Relaxed structures from a DFT study of S substituting for Ti at the coincidence interface of C54 TiSi2(001) with Ta-terminated WC-type TaN(0001)

They can include metastable forms and reference structures, such as a clean host or a free molecule. Learned potentials proposed many of the starting structures, and made any amorphous part.

A slab (N57SSi84Ta76Ti41), relaxed in r2SCAN with the first 59 atoms held:
259
Lattice="11.873 4.1324 0 2.3153 12.3972 0 0 0 34.83" pbc="T T F"
N 11.844 4.145 13.745
N 8.96 4.377 13.738
N 6.085 4.59 13.733
N 10.556 6.762 13.746
N 7.686 6.989 13.722
N 4.837 7.207 13.717
N 1.982 7.398 13.747
N 12.201 9.172 13.735
N 6.466 9.595 13.705
N 3.54 9.807 13.711
N 9.671 14.342 13.713
N 4.454 2.196 13.775
N 1.575 2.393 13.783
N 3.201 4.788 13.755
N 9.325 9.377 13.777
N 10.945 11.767 13.788
N 8.063 11.978 13.762
N 5.159 12.203 13.761
N 12.563 14.166 13.763
Ta 7.452 3.585 15.12
Ta 4.952 8.907 15.101
Ta 4.6 3.892 15.247
Ta 1.677 4.059 15.21
Ta 11.893 5.793 15.221
Ta 8.993 6.063 15.205
Ta 6.201 6.26 15.228
Ta 3.402 6.442 15.21
Ta 10.73 8.451 15.205
Ta 7.803 8.623 15.22
Ta 2.095 9.028 15.248
Ta 12.369 10.837 15.216
Ta 6.556 11.261 15.179
Ta 3.634 11.432 15.209
Ta 11.091 13.462 15.218
Ta 8.157 13.649 15.183
Ta 2.965 1.464 15.34
Ta 9.436 11.041 15.331
Ta 12.641 15.888 15.252
Si 10.111 5.504 17.448
Si 2.297 7.098 17.423
Si 11.968 9.564 17.449
Si 7.32 9.838 17.435
Si 5.025 10.939 17.399
Si 9.688 13.972 17.405
Si 5.088 2.686 17.46
Si 5.08 5.472 17.479
Si 7.348 7.04 17.46
Si 12.4 7.008 17.458
Ti 7.539 4.386 17.619
Ti 4.884 8.118 17.614
Si 2.646 9.87 17.597
Si 12.076 15.005 17.581
Ti 2.792 4.176 17.679
Ti 9.619 8.371 17.657
Ti 11.904 12.332 17.666
Ti 2.766 12.532 17.655
Ti 7.364 12.45 17.655
Si 2.771 1.491 17.88
Si 9.625 11.016 17.877
Ta 2.973 1.469 6.51
Ta 7.47 3.642 6.503
Ta 4.588 3.86 6.507
Ta 1.707 4.078 6.51
Ta 11.966 5.819 6.509
Ta 9.086 6.036 6.504
Ta 6.204 6.253 6.501
Ta 3.323 6.47 6.504
Ta 10.701 8.429 6.508
Ta 7.821 8.647 6.503
Ta 4.939 8.864 6.5
Ta 2.058 9.081 6.504
Ta 12.316 10.82 6.508
Ta 9.436 11.039 6.509
Ta 6.555 11.258 6.506
Ta 3.674 11.475 6.505
Ta 11.05 13.43 6.507
Ta 8.169 13.648 6.508
Ta 12.666 15.823 6.505
N 4.471 2.192 7.983
N 1.591 2.411 7.985
N 11.849 4.152 7.981
N 8.969 4.368 7.977
N 6.086 4.585 7.976
N 3.206 4.802 7.981
N 10.585 6.762 7.981
N 7.704 6.979 7.975
N 4.822 7.195 7.973
N 1.941 7.413 7.979
N 12.2 9.153 7.983
N 9.32 9.373 7.981
N 6.439 9.59 7.975
N 3.556 9.807 7.976
N 10.934 11.763 7.983
N 8.055 11.981 7.982
N 5.172 12.2 7.981
N 12.549 14.155 7.979
N 9.668 14.371 7.98
Ta 2.971 1.469 9.411
Ta 7.468 3.642 9.397
Ta 4.586 3.859 9.404
Ta 1.707 4.077 9.408
Ta 11.964 5.819 9.407
Ta 9.084 6.036 9.399
Ta 6.204 6.253 9.395
Ta 3.322 6.469 9.399
Ta 10.7 8.429 9.405
Ta 7.821 8.647 9.398
Ta 4.939 8.864 9.392
Ta 2.058 9.08 9.4
Ta 12.316 10.82 9.406
Ta 9.436 11.039 9.409
Ta 6.554 11.258 9.401
Ta 3.672 11.475 9.401
Ta 11.05 13.429 9.404
Ta 8.168 13.647 9.404
Ta 12.665 15.823 9.402
N 4.823 7.195 10.845
N 6.442 9.592 10.847
N 3.555 9.808 10.849
N 4.466 2.191 10.867
N 1.59 2.409 10.869
N 11.846 4.152 10.86
N 8.968 4.368 10.852
N 6.084 4.584 10.852
N 3.205 4.799 10.859
N 10.582 6.762 10.859
N 7.703 6.98 10.851
N 1.944 7.412 10.858
N 12.2 9.154 10.862
N 9.322 9.376 10.861
N 10.935 11.761 10.864
N 8.057 11.98 10.861
N 5.171 12.204 10.863
N 12.551 14.155 10.859
N 9.668 14.368 10.854
Ta 2.965 1.468 12.334
Ta 7.467 3.639 12.291
Ta 4.583 3.855 12.313
Ta 1.704 4.075 12.317
Ta 11.957 5.819 12.316
Ta 9.082 6.037 12.302
Ta 6.201 6.252 12.294
Ta 3.327 6.464 12.303
Ta 10.699 8.433 12.312
Ta 7.825 8.654 12.299
Ta 4.942 8.866 12.281
Ta 2.059 9.081 12.308
Ta 12.321 10.821 12.314
Ta 9.443 11.039 12.332
Ta 6.557 11.261 12.303
Ta 3.67 11.477 12.304
Ta 11.054 13.424 12.311
Ta 8.168 13.643 12.307
Ta 12.662 15.821 12.311
Ti 3.795 6.255 19.625
Ti 8.615 6.26 19.613
Si 8.682 3.512 19.697
Si 10.97 4.832 19.72
Si 1.409 4.877 19.69
Si 6.186 4.852 19.684
Si 10.999 7.625 19.674
Si 6.232 7.667 19.697
Si 3.725 8.989 19.716
Ti 6.153 10.38 19.704
Si 13.295 11.804 19.724
Ti 8.56 14.521 19.709
Ti 1.459 2.138 19.804
Si 3.912 3.479 19.782
Si 8.487 9.032 19.773
Ti 10.946 10.355 19.791
Si 3.853 11.774 19.805
Si 8.529 11.794 19.828
Si 6.183 13.098 19.839
Si 10.862 13.122 19.794
Ti 13.298 14.518 19.779
Si 6.264 3.531 21.846
Si 3.783 4.885 21.842
Si 8.557 4.882 21.811
Ti 6.189 6.252 21.836
Si 3.849 7.63 21.849
Si 8.592 7.636 21.838
Si 1.464 0.715 21.913
Ti 3.854 2.127 21.92
Si 1.501 3.545 21.888
Ti 1.428 6.252 21.857
Ti 10.974 6.251 21.852
Si 6.119 8.974 21.877
Si 10.896 8.958 21.878
Ti 3.797 10.358 21.901
Ti 8.533 10.382 21.913
Si 6.204 11.744 21.934
Si 10.941 11.779 21.882
Si 13.279 13.116 21.888
Si 8.509 13.153 21.903
Ti 10.926 14.542 21.866
Si 13.332 15.909 21.888
Si 7.412 5.565 23.942
Si 0.307 1.442 24.002
Si 2.605 2.825 24.008
Si 7.369 2.788 23.965
Ti 5.023 4.19 23.974
Ti 9.769 4.195 23.982
Si 2.674 5.59 24.002
Si 4.973 6.926 24.001
Si 9.731 6.929 23.955
Ti 2.633 8.325 24.026
Ti 7.391 8.341 24.02
Ti 12.126 8.319 23.996
Si 5.054 9.708 24.047
Si 9.774 9.7 23.984
Si 2.579 11.067 24.019
Si 12.092 11.068 23.972
Ti 9.729 12.444 24.006
Si 7.372 13.82 24.032
Si 12.146 13.849 23.978
Si 7.314 11.037 24.07
Ti 4.972 12.423 24.065
Si 2.646 1.478 26.131
Si 5.02 2.807 26.115
Ti 7.41 4.168 26.085
Si 5.078 5.556 26.119
Si 9.811 5.583 26.112
Si 7.409 6.892 26.083
Si 12.094 6.944 26.127
Ti 9.735 8.307 26.093
Si 12.116 9.734 26.098
Si 9.709 11.019 26.096
Ti 12.101 12.457 26.094
Si 9.78 13.831 26.118
Si 12.065 15.19 26.112
Ti 2.644 4.208 26.17
Si 2.542 6.932 26.166
Ti 4.947 8.265 26.205
Si 2.665 9.761 26.176
Ti 2.613 12.466 26.164
Ti 7.378 12.484 26.214
Si 7.264 9.726 26.348
Si 5.06 10.995 26.302
Si 8.6 3.499 28.234
Si 10.888 4.937 28.223
Si 1.313 5.002 28.212
Ti 3.86 6.226 28.216
Si 6.417 7.501 28.178
Si 10.983 7.679 28.221
Si 8.786 11.719 28.209
Si 10.916 13.145 28.245
Ti 8.546 14.453 28.23
Ti 1.456 2.261 28.253
Si 4.049 3.556 28.272
Si 6.254 4.828 28.282
Ti 8.612 6.228 28.268
Si 3.412 8.753 28.308
Si 8.587 8.961 28.299
Ti 10.923 10.393 28.268
Si 13.168 11.775 28.349
Si 4.055 12.055 28.262
Si 6.053 13.496 28.271
Ti 13.22 14.545 28.279
S 3.447 10.481 29.702

A slab (N57SSi84Ta76Ti41), relaxed in r2SCAN with the first 59 atoms held:
259
Lattice="11.873 4.1324 0 2.3153 12.3972 0 0 0 34.83" pbc="T T F"
N 11.844 4.145 13.745
N 8.96 4.377 13.738
N 6.085 4.59 13.733
N 10.556 6.762 13.746
N 7.686 6.989 13.722
N 4.837 7.207 13.717
N 1.982 7.398 13.747
N 12.201 9.172 13.735
N 6.466 9.595 13.705
N 3.54 9.807 13.711
N 9.671 14.342 13.713
N 4.454 2.196 13.775
N 1.575 2.393 13.783
N 3.201 4.788 13.755
N 9.325 9.377 13.777
N 10.945 11.767 13.788
N 8.063 11.978 13.762
N 5.159 12.203 13.761
N 12.563 14.166 13.763
Ta 7.452 3.585 15.12
Ta 4.952 8.907 15.101
Ta 4.6 3.892 15.247
Ta 1.677 4.059 15.21
Ta 11.893 5.793 15.221
Ta 8.993 6.063 15.205
Ta 6.201 6.26 15.228
Ta 3.402 6.442 15.21
Ta 10.73 8.451 15.205
Ta 7.803 8.623 15.22
Ta 2.095 9.028 15.248
Ta 12.369 10.837 15.216
Ta 6.556 11.261 15.179
Ta 3.634 11.432 15.209
Ta 11.091 13.462 15.218
Ta 8.157 13.649 15.183
Ta 2.965 1.464 15.34
Ta 9.436 11.041 15.331
Ta 12.641 15.888 15.252
Si 10.111 5.504 17.448
Si 2.297 7.098 17.423
Si 11.968 9.564 17.449
Si 7.32 9.838 17.435
Si 5.025 10.939 17.399
Si 9.688 13.972 17.405
Si 5.088 2.686 17.46
Si 5.08 5.472 17.479
Si 7.348 7.04 17.46
Si 12.4 7.008 17.458
Ti 7.539 4.386 17.619
Ti 4.884 8.118 17.614
Si 2.646 9.87 17.597
Si 12.076 15.005 17.581
Ti 2.792 4.176 17.679
Ti 9.619 8.371 17.657
Ti 11.904 12.332 17.666
Ti 2.766 12.532 17.655
Ti 7.364 12.45 17.655
Si 2.771 1.491 17.88
Si 9.625 11.016 17.877
Ta 2.973 1.469 6.51
Ta 7.47 3.642 6.503
Ta 4.588 3.86 6.507
Ta 1.707 4.078 6.51
Ta 11.966 5.819 6.509
Ta 9.086 6.036 6.504
Ta 6.204 6.253 6.501
Ta 3.323 6.47 6.504
Ta 10.701 8.429 6.508
Ta 7.821 8.647 6.503
Ta 4.939 8.864 6.5
Ta 2.058 9.081 6.504
Ta 12.316 10.82 6.508
Ta 9.436 11.039 6.509
Ta 6.555 11.258 6.506
Ta 3.674 11.475 6.505
Ta 11.05 13.43 6.507
Ta 8.169 13.648 6.508
Ta 12.666 15.823 6.505
N 4.471 2.192 7.983
N 1.591 2.411 7.985
N 11.849 4.152 7.981
N 8.969 4.368 7.977
N 6.086 4.585 7.976
N 3.206 4.802 7.981
N 10.585 6.762 7.981
N 7.704 6.979 7.975
N 4.822 7.195 7.973
N 1.941 7.413 7.979
N 12.2 9.153 7.983
N 9.32 9.373 7.981
N 6.439 9.59 7.975
N 3.556 9.807 7.976
N 10.934 11.763 7.983
N 8.055 11.981 7.982
N 5.172 12.2 7.981
N 12.549 14.155 7.979
N 9.668 14.371 7.98
Ta 2.971 1.469 9.411
Ta 7.468 3.642 9.397
Ta 4.586 3.859 9.404
Ta 1.707 4.077 9.408
Ta 11.964 5.819 9.407
Ta 9.084 6.036 9.399
Ta 6.204 6.253 9.395
Ta 3.322 6.469 9.399
Ta 10.7 8.429 9.405
Ta 7.821 8.647 9.398
Ta 4.939 8.864 9.392
Ta 2.058 9.08 9.4
Ta 12.316 10.82 9.406
Ta 9.436 11.039 9.409
Ta 6.554 11.258 9.401
Ta 3.672 11.475 9.401
Ta 11.05 13.429 9.404
Ta 8.168 13.647 9.404
Ta 12.665 15.823 9.402
N 4.823 7.195 10.845
N 6.442 9.592 10.847
N 3.555 9.808 10.849
N 4.466 2.191 10.867
N 1.59 2.409 10.869
N 11.846 4.152 10.86
N 8.968 4.368 10.852
N 6.084 4.584 10.852
N 3.205 4.799 10.859
N 10.582 6.762 10.859
N 7.703 6.98 10.851
N 1.944 7.412 10.858
N 12.2 9.154 10.862
N 9.322 9.376 10.861
N 10.935 11.761 10.864
N 8.057 11.98 10.861
N 5.171 12.204 10.863
N 12.551 14.155 10.859
N 9.668 14.368 10.854
Ta 2.965 1.468 12.334
Ta 7.467 3.639 12.291
Ta 4.583 3.855 12.313
Ta 1.704 4.075 12.317
Ta 11.957 5.819 12.316
Ta 9.082 6.037 12.302
Ta 6.201 6.252 12.294
Ta 3.327 6.464 12.304
Ta 10.699 8.433 12.312
Ta 7.825 8.654 12.299
Ta 4.942 8.866 12.281
Ta 2.059 9.081 12.308
Ta 12.321 10.821 12.314
Ta 9.443 11.039 12.332
Ta 6.557 11.261 12.303
Ta 3.67 11.477 12.304
Ta 11.054 13.424 12.311
Ta 8.168 13.643 12.307
Ta 12.662 15.821 12.311
Ti 3.794 6.251 19.623
Ti 8.614 6.256 19.62
Si 8.687 3.518 19.71
Si 6.185 4.849 19.695
Si 10.97 4.839 19.721
Si 1.408 4.879 19.685
Si 10.998 7.624 19.675
Si 6.231 7.652 19.698
Si 3.725 8.987 19.708
Ti 6.155 10.374 19.701
Si 13.294 11.807 19.718
Ti 8.563 14.523 19.718
Ti 1.459 2.144 19.796
Si 3.913 3.477 19.781
Si 8.489 9.018 19.783
Ti 10.945 10.356 19.795
Si 3.854 11.779 19.791
Si 8.531 11.793 19.832
Si 6.192 13.103 19.829
Si 10.866 13.124 19.803
Ti 13.299 14.522 19.774
Si 3.8 4.873 21.846
Si 8.543 4.877 21.849
Ti 1.437 6.255 21.846
Si 3.857 7.624 21.834
Si 1.448 0.726 21.886
Ti 3.854 2.122 21.911
Si 6.271 3.534 21.879
Si 1.496 3.551 21.88
Ti 6.202 6.247 21.853
Ti 10.961 6.255 21.857
Si 8.613 7.624 21.861
Si 6.143 8.965 21.865
Si 10.895 8.956 21.887
Ti 3.797 10.363 21.88
Ti 8.548 10.375 21.919
Si 6.199 11.739 21.897
Si 10.945 11.776 21.889
Si 13.275 13.126 21.872
Si 8.512 13.154 21.913
Ti 10.914 14.544 21.884
Si 13.306 15.917 21.888
Si 0.282 1.434 23.989
Si 2.6 2.804 23.977
Si 7.37 2.794 24.027
Ti 5.022 4.2 24.025
Ti 9.778 4.216 24.024
Si 2.677 5.592 23.968
Si 7.442 5.578 24.022
Si 4.98 6.927 23.997
Si 9.712 6.91 24.021
Ti 2.629 8.317 23.987
Ti 7.375 8.288 24.028
Ti 12.133 8.31 24.008
Si 5.036 9.695 23.991
Si 9.79 9.688 24.015
Si 12.101 11.046 23.975
Si 2.577 11.072 23.981
Si 7.339 11.086 24.022
Ti 4.975 12.45 23.993
Ti 9.746 12.452 24.01
Si 12.131 13.83 23.97
Si 7.389 13.854 24.043
Si 2.65 1.464 26.096
Ti 2.628 4.191 26.088
Si 2.584 6.927 26.117
Si 12.111 6.894 26.097
Si 2.657 9.715 26.118
Si 7.38 9.723 26.116
Si 12.188 9.698 26.126
Si 4.961 11.066 26.109
Si 9.75 11.053 26.131
Ti 2.582 12.444 26.13
Ti 12.127 12.434 26.09
Si 9.796 13.818 26.148
Si 12.127 15.176 26.095
Si 4.938 2.803 26.183
Ti 7.334 4.136 26.204
Si 5.066 5.635 26.178
Ti 5.017 8.332 26.157
Ti 9.783 8.349 26.187
Ti 7.376 12.465 26.194
Si 9.634 5.613 26.302
Si 7.454 6.868 26.272
Si 8.787 3.339 28.196
Si 11.152 7.565 28.209
Si 6.478 7.917 28.247
Si 3.737 9.078 28.23
Ti 10.97 10.31 28.249
Ti 6.203 10.511 28.238
Si 3.908 11.768 28.204
Si 6.021 13.281 28.217
Ti 8.573 14.488 28.23
Ti 1.432 2.097 28.254
Si 5.783 4.612 28.317
Si 1.449 4.831 28.25
Si 10.855 4.895 28.258
Ti 3.734 6.292 28.289
Si 1.435 7.681 28.251
Si 8.484 9.346 28.256
Si 8.796 11.807 28.287
Si 11.018 13.076 28.315
Ti 13.342 14.532 28.263
Si 3.647 3.533 28.373
S 5.848 6.356 29.695

A slab (N57SSi84Ta76Ti41), relaxed in r2SCAN with the first 59 atoms held:
259
Lattice="11.873 4.1324 0 2.3153 12.3972 0 0 0 34.83" pbc="T T F"
N 11.844 4.145 13.745
N 8.96 4.377 13.738
N 6.085 4.59 13.733
N 10.556 6.762 13.746
N 7.686 6.989 13.722
N 4.837 7.207 13.717
N 1.982 7.398 13.747
N 12.201 9.172 13.735
N 6.466 9.595 13.705
N 3.54 9.807 13.711
N 9.671 14.342 13.713
N 4.454 2.196 13.775
N 1.575 2.393 13.783
N 3.201 4.788 13.755
N 9.325 9.377 13.777
N 10.945 11.767 13.788
N 8.063 11.978 13.762
N 5.159 12.203 13.761
N 12.563 14.166 13.763
Ta 7.452 3.585 15.12
Ta 4.952 8.907 15.101
Ta 4.6 3.892 15.247
Ta 1.677 4.059 15.21
Ta 11.893 5.793 15.221
Ta 8.993 6.063 15.205
Ta 6.201 6.26 15.228
Ta 3.402 6.442 15.21
Ta 10.73 8.451 15.205
Ta 7.803 8.623 15.22
Ta 2.095 9.028 15.248
Ta 12.369 10.837 15.216
Ta 6.556 11.261 15.179
Ta 3.634 11.432 15.209
Ta 11.091 13.462 15.218
Ta 8.157 13.649 15.183
Ta 2.965 1.464 15.34
Ta 9.436 11.041 15.331
Ta 12.641 15.888 15.252
Si 10.111 5.504 17.448
Si 2.297 7.098 17.423
Si 11.968 9.564 17.449
Si 7.32 9.838 17.435
Si 5.025 10.939 17.399
Si 9.688 13.972 17.405
Si 5.088 2.686 17.46
Si 5.08 5.472 17.479
Si 7.348 7.04 17.46
Si 12.4 7.008 17.458
Ti 7.539 4.386 17.619
Ti 4.884 8.118 17.614
Si 2.646 9.87 17.597
Si 12.076 15.005 17.581
Ti 2.792 4.176 17.679
Ti 9.619 8.371 17.657
Ti 11.904 12.332 17.666
Ti 2.766 12.532 17.655
Ti 7.364 12.45 17.655
Si 2.771 1.491 17.88
Si 9.625 11.016 17.877
Ta 2.973 1.469 6.51
Ta 7.47 3.642 6.503
Ta 4.588 3.86 6.507
Ta 1.707 4.078 6.51
Ta 11.966 5.819 6.509
Ta 9.086 6.036 6.504
Ta 6.204 6.253 6.501
Ta 3.323 6.47 6.504
Ta 10.701 8.429 6.508
Ta 7.821 8.647 6.503
Ta 4.939 8.864 6.5
Ta 2.058 9.081 6.504
Ta 12.316 10.82 6.508
Ta 9.436 11.039 6.509
Ta 6.555 11.258 6.506
Ta 3.674 11.475 6.506
Ta 11.05 13.43 6.507
Ta 8.169 13.648 6.508
Ta 12.666 15.823 6.506
N 4.471 2.192 7.983
N 1.591 2.411 7.985
N 11.849 4.152 7.981
N 8.969 4.368 7.977
N 6.086 4.585 7.976
N 3.206 4.802 7.981
N 10.585 6.762 7.981
N 7.704 6.979 7.975
N 4.822 7.195 7.974
N 1.941 7.413 7.979
N 12.2 9.153 7.983
N 9.32 9.373 7.981
N 6.439 9.59 7.975
N 3.556 9.807 7.976
N 10.934 11.763 7.983
N 8.055 11.981 7.982
N 5.172 12.2 7.981
N 12.549 14.155 7.979
N 9.668 14.371 7.98
Ta 2.971 1.469 9.411
Ta 7.468 3.642 9.397
Ta 4.586 3.859 9.404
Ta 1.706 4.077 9.408
Ta 11.964 5.819 9.407
Ta 9.084 6.036 9.399
Ta 6.204 6.253 9.395
Ta 3.322 6.469 9.399
Ta 10.7 8.429 9.405
Ta 7.821 8.647 9.398
Ta 4.939 8.864 9.392
Ta 2.058 9.08 9.4
Ta 12.316 10.82 9.406
Ta 9.436 11.039 9.409
Ta 6.554 11.258 9.401
Ta 3.672 11.475 9.402
Ta 11.05 13.429 9.404
Ta 8.168 13.647 9.404
Ta 12.665 15.823 9.402
N 4.823 7.195 10.845
N 6.442 9.592 10.847
N 3.555 9.808 10.849
N 4.466 2.191 10.867
N 1.59 2.409 10.869
N 11.846 4.152 10.86
N 8.968 4.368 10.852
N 6.084 4.584 10.852
N 3.205 4.799 10.859
N 10.582 6.762 10.859
N 7.703 6.98 10.851
N 1.944 7.412 10.858
N 12.2 9.154 10.862
N 9.322 9.376 10.861
N 10.935 11.761 10.864
N 8.057 11.98 10.861
N 5.171 12.204 10.863
N 12.551 14.155 10.859
N 9.668 14.368 10.854
Ta 2.965 1.468 12.334
Ta 7.467 3.639 12.291
Ta 4.583 3.855 12.313
Ta 1.704 4.075 12.317
Ta 11.957 5.819 12.316
Ta 9.082 6.037 12.303
Ta 6.2 6.252 12.294
Ta 3.327 6.464 12.304
Ta 10.699 8.433 12.312
Ta 7.825 8.654 12.299
Ta 4.942 8.866 12.281
Ta 2.059 9.081 12.308
Ta 12.321 10.821 12.314
Ta 9.443 11.039 12.332
Ta 6.557 11.261 12.303
Ta 3.67 11.477 12.304
Ta 11.054 13.424 12.311
Ta 8.168 13.643 12.307
Ta 12.662 15.821 12.311
Ti 3.793 6.248 19.616
Ti 8.613 6.253 19.622
Si 8.683 3.512 19.715
Si 6.183 4.84 19.69
Si 10.972 4.837 19.719
Si 1.407 4.878 19.692
Si 10.997 7.626 19.672
Si 6.229 7.656 19.691
Si 3.728 8.989 19.699
Ti 6.157 10.378 19.696
Si 13.296 11.809 19.725
Ti 8.565 14.52 19.717
Ti 1.459 2.147 19.795
Si 3.919 3.474 19.78
Si 8.493 9.027 19.776
Ti 10.945 10.364 19.8
Si 3.854 11.779 19.782
Si 8.54 11.802 19.837
Si 6.195 13.105 19.83
Si 10.862 13.128 19.816
Ti 13.299 14.519 19.78
Si 3.808 4.873 21.842
Si 8.552 4.874 21.846
Ti 6.208 6.246 21.835
Si 3.842 7.623 21.815
Si 8.616 7.625 21.839
Si 6.134 8.972 21.841
Si 1.458 0.719 21.88
Ti 3.867 2.12 21.915
Si 1.506 3.544 21.881
Si 6.282 3.529 21.882
Ti 1.428 6.254 21.86
Ti 10.972 6.255 21.851
Si 10.901 8.959 21.886
Ti 3.79 10.362 21.861
Ti 8.546 10.375 21.919
Si 6.204 11.743 21.898
Si 10.935 11.785 21.914
Si 13.259 13.126 21.889
Si 8.51 13.153 21.937
Ti 10.919 14.546 21.904
Si 13.312 15.919 21.89
Si 4.987 6.935 23.94
Si 0.309 1.437 23.967
Si 2.628 2.806 23.991
Si 7.347 2.797 24.047
Ti 5.01 4.162 24.021
Ti 9.768 4.178 24.028
Si 2.668 5.57 23.962
Si 7.428 5.58 24.002
Si 9.725 6.912 24.002
Ti 2.632 8.307 23.985
Ti 7.375 8.314 23.974
Ti 12.146 8.318 23.995
Si 5.028 9.719 23.961
Si 9.795 9.677 24.007
Si 2.568 11.048 23.978
Si 7.343 11.08 24.03
Si 12.092 11.065 24.003
Ti 4.986 12.458 24.003
Si 12.136 13.834 24.022
Ti 9.743 12.478 24.066
Si 7.404 13.864 24.068
Si 2.691 1.48 26.096
Ti 2.663 4.195 26.11
Si 4.99 5.606 26.084
Si 2.588 6.92 26.114
Si 12.155 6.904 26.093
Si 7.317 6.951 26.123
Ti 4.989 8.335 26.075
Si 2.655 9.708 26.116
Si 7.373 9.7 26.117
Si 12.167 9.695 26.121
Si 9.745 11.027 26.13
Si 4.932 11.069 26.117
Ti 2.615 12.446 26.09
Ti 7.461 4.242 26.205
Si 9.86 5.571 26.17
Ti 9.748 8.295 26.174
Ti 7.338 12.415 26.21
Ti 12.101 12.433 26.168
Si 12.054 15.138 26.183
Si 5.155 2.773 26.338
Si 9.66 13.905 26.301
Si 1.382 4.845 28.212
Si 5.992 5.01 28.18
Ti 8.534 6.276 28.217
Si 11.087 7.493 28.209
Si 1.518 7.566 28.227
Si 3.822 8.975 28.243
Ti 10.933 10.245 28.25
Ti 6.161 10.454 28.235
Si 3.796 11.777 28.244
Si 5.942 13.197 28.209
Ti 1.482 2.124 28.259
Si 3.87 3.512 28.283
Si 9.003 3.752 28.317
Ti 3.782 6.256 28.265
Si 6.11 7.69 28.293
Si 8.334 8.946 28.275
Si 8.652 11.406 28.271
Si 10.648 12.845 28.263
Ti 13.379 14.481 28.286
Si 11.127 4.85 28.36
S 11.273 14.414 29.704
